Relaxed surfaces of Ra3SeSnSi3 (C2/m)

Miller indices refer to the conventional cell with roughly a = 12.8 Å, b = 12.8 Å, c = 9.2 Å, beta = 134.2°. A slab's termination, or an adsorbate's site, needn't be the most stable one. Unless it was free, the lattice is the bulk crystal's, which may come from another functional.

A (22-1) slab (18 Ra, 6 Se, 18 Si and 6 Sn atoms), relaxed in r2SCAN+rVV10:
48
Lattice="9.086 0 0 -0.2894 13.1713 0 0 0 28.3384" pbc="T T F"
Ra 1.197 6.461 8.154
Ra 7.382 13.074 8.165
Sn 1.029 2.594 8.482
Si 8.054 9.065 8.668
Si 0.705 10.692 8.849
Si 7.951 4.094 8.937
Se 4.74 0.043 9.532
Se 4.153 6.634 9.512
Ra 4.116 9.931 9.719
Ra 4.572 3.353 9.843
Si 8.256 2.346 10.519
Si 0.677 8.947 10.475
Si 0.67 4.161 10.628
Sn 7.809 10.647 10.795
Ra 7.175 6.693 11.155
Ra 1.756 0.064 11.251
Ra 2.643 6.659 12.495
Ra 6.158 0.031 12.571
Si 3.685 2.459 13.216
Sn 5.352 9.166 13.184
Si 5.338 4.201 13.254
Si 3.312 10.846 13.377
Ra 8.826 3.393 14.017
Se 9.042 0.099 14.169
Se 8.897 6.684 14.169
Ra -0.118 9.976 14.322
Si 5.396 2.523 14.962
Si 3.371 9.168 15.085
Si 5.023 10.91 15.122
Sn 3.356 4.203 15.154
Ra 2.84 0.167 15.767
Ra 6.065 6.71 15.843
Ra 7.241 0.134 17.088
Ra 1.534 6.676 17.183
Sn 0.899 2.722 17.544
Si 8.038 9.208 17.711
Si 0.452 11.023 17.819
Si 8.032 4.422 17.863
Ra 4.136 10.016 18.496
Ra 4.592 3.438 18.619
Se 4.258 0.155 18.807
Se 4.555 6.735 18.826
Si 0.757 9.275 19.402
Si 8.003 2.677 19.49
Si 0.655 4.304 19.67
Sn 7.679 10.775 19.856
Ra 1.326 0.295 20.173
Ra 7.511 6.908 20.185

A (11-1) slab (24 Ra, 8 Se, 24 Si and 8 Sn atoms), relaxed in r2SCAN+rVV10:
64
Lattice="9.086 0 0 -0.201 15.8374 0 0 0 31.0286" pbc="T T F"
Se 4.297 10.782 8.098
Sn 3.409 0.285 8.493
Sn 7.822 7.852 8.529
Ra 7.069 11.412 9.31
Ra 2.677 3.656 9.676
Si 5.17 14.949 9.796
Si 0.737 6.749 9.885
Ra 4.057 8.266 9.932
Ra 8.756 0.253 10.111
Si 5.309 1.473 10.096
Si 0.578 9.115 10.101
Ra 2.748 12.531 10.181
Ra 7.225 4.608 10.412
Si 3.645 0.139 11.206
Si 8.049 7.771 11.238
Se 8.821 13.31 11.565
Se 4.385 5.379 11.744
Si 0.55 2.891 12.253
Si 5.14 10.749 12.315
Ra 5.9 14.1 13.093
Ra 1.452 6.265 13.158
Si 8.097 1.465 13.389
Si 3.474 9.401 13.385
Ra -0.046 10.498 13.373
Ra 4.65 2.586 13.573
Si 3.351 11.762 13.649
Si 7.982 3.84 13.752
Ra 6.078 7.084 14.089
Ra 1.491 14.838 14.076
Sn 1.001 2.637 14.848
Sn 5.374 10.644 14.962
Se 8.967 7.981 15.517
Se 4.36 15.775 15.511
Sn 7.954 13.112 16.067
Sn 3.441 5.282 16.181
Ra 7.45 0.834 16.939
Ra 2.75 8.918 16.953
Si 5.547 4.079 17.276
Si 0.89 11.994 17.38
Ra 8.879 5.333 17.456
Si 5.431 6.453 17.64
Si 0.768 14.356 17.643
Ra 4.287 13.258 17.656
Ra 2.991 1.654 17.87
Ra 7.427 9.656 17.936
Si 8.188 13.007 18.713
Si 3.893 5.027 18.776
Se 0.058 2.54 19.285
Se 4.506 10.446 19.464
Si 5.479 0.148 19.79
Si 0.797 7.78 19.823
Ra 6.303 3.31 20.616
Ra 1.493 11.225 20.847
Si 8.219 6.446 20.933
Ra 4.772 7.666 20.918
Si 3.663 14.641 20.928
Si 3.705 1.17 21.144
Ra 0.185 15.49 21.096
Si 8.157 8.807 21.232
Ra 1.765 4.263 21.352
Ra 6.258 12.344 21.718
Sn 5.706 0.066 22.5
Sn 1.033 7.634 22.535
Se -0.055 12.974 22.931

A (20-1) slab (12 Ra, 4 Se, 12 Si and 4 Sn atoms), relaxed in r2SCAN+rVV10 with the first 10 atoms held:
32
Lattice="9.1797 0 0 -0.2741 9.1756 0 0 0 27.8772" pbc="T T F"
Si 6.376 2.722 12.462
Sn 2.807 6.186 12.671
Ra -0.035 8.943 13.464
Se 2.441 2.085 14.413
Ra -0.067 4.23 14.413
Se 6.894 6.673 14.413
Ra 4.676 9.117 14.413
Ra 4.643 4.403 15.361
Sn 1.802 7.161 16.155
Si 7.687 1.449 16.363
Se 2.273 2.021 7.951
Se 6.954 6.843 7.951
Ra 0.144 4.538 8.227
Ra 4.374 8.896 8.227
Ra -0.221 9.124 9.033
Sn 6.382 2.715 9.699
Si 2.753 6.238 9.899
Ra 2.97 2.77 11.117
Ra 6.226 6.124 11.117
Si 0.709 6.514 11.127
Si 2.415 8.272 11.127
Si 6.755 0.65 11.352
Si 8.458 2.405 11.352
Si 5.583 1.766 17.456
Si 7.308 3.542 17.456
Ra 1.896 1.354 17.603
Ra 7.609 7.24 17.603
Si 2.144 5.084 17.762
Si 3.888 6.881 17.762
Si 1.827 7.137 18.939
Sn 7.621 1.513 19.153
Ra 4.822 4.23 19.598

A (24-1) slab (24 Ra, 8 Se, 24 Si and 8 Sn atoms), relaxed in r2SCAN+rVV10 with the first 22 atoms held:
64
Lattice="13.1744 0 0 -6.1881 14.4025 0 0 0 27.778" pbc="T T F"
Si 4.386 8.196 11.767
Si 9.188 7.954 11.887
Ra 6.921 10.662 11.917
Ra 0 1.042 12.167
Sn -2.294 9.951 12.269
Si 2.68 9.764 12.361
Si -2.28 7.477 13.494
Sn 2.693 7.29 13.587
Ra 6.587 1.796 13.689
Ra 6.653 6.579 13.939
Si 4.386 9.287 13.969
Si 9.188 9.045 14.089
Ra 3.593 12.838 14.173
Se 0.299 12.93 14.36
Se 6.887 12.93 14.36
Ra -2.994 13.023 14.547
Si 10.773 2.414 14.631
Si 2.401 2.172 14.751
Ra 0.134 4.879 14.781
Ra 0.2 9.662 15.031
Sn 4.093 4.169 15.133
Si 9.067 3.981 15.226
Ra 7.061 13.532 8.17
Se 6.937 10.2 8.421
Se 0.34 9.763 8.646
Ra -2.812 10.323 8.66
Si -2.1 13.82 8.807
Ra 6.726 1.674 8.983
Ra 3.507 10.354 8.987
Si 2.852 13.671 8.992
Sn 10.624 1.405 9.226
Si 2.549 1.128 9.458
Ra 6.804 7.142 9.633
Si 4.617 13.4 10.575
Sn -3.708 13.109 10.822
Si 4.287 0.551 10.999
Ra 0.183 7.55 10.996
Se 6.634 4.245 11.05
Ra 0.309 12.268 11.065
Si 9.043 0.44 11.169
Se 0.055 4.333 11.425
Ra 3.281 3.951 11.585
Ra 9.973 4.233 11.837
Si 4.167 1.692 16.289
Sn 9.136 1.451 16.484
Si 10.774 3.517 16.829
Ra 6.763 10.406 16.773
Ra -0.092 0.708 16.976
Si 2.464 3.208 16.987
Ra 10.062 7.184 17.055
Se 6.725 6.958 17.159
Se 0.177 7.185 17.216
Si 2.599 10.831 17.215
Si -2.253 10.875 17.21
Ra 3.442 7.394 17.321
Ra 0.308 13.476 17.605
Ra 6.644 3.817 17.68
Si -3.9 12.477 17.911
Sn 4.217 12.829 17.976
Si 4.142 10.276 19.003
Sn -3.819 10.133 19.313
Si -2.112 12.126 19.368
Ra -0.018 9.597 19.5
Si 2.418 11.76 19.527
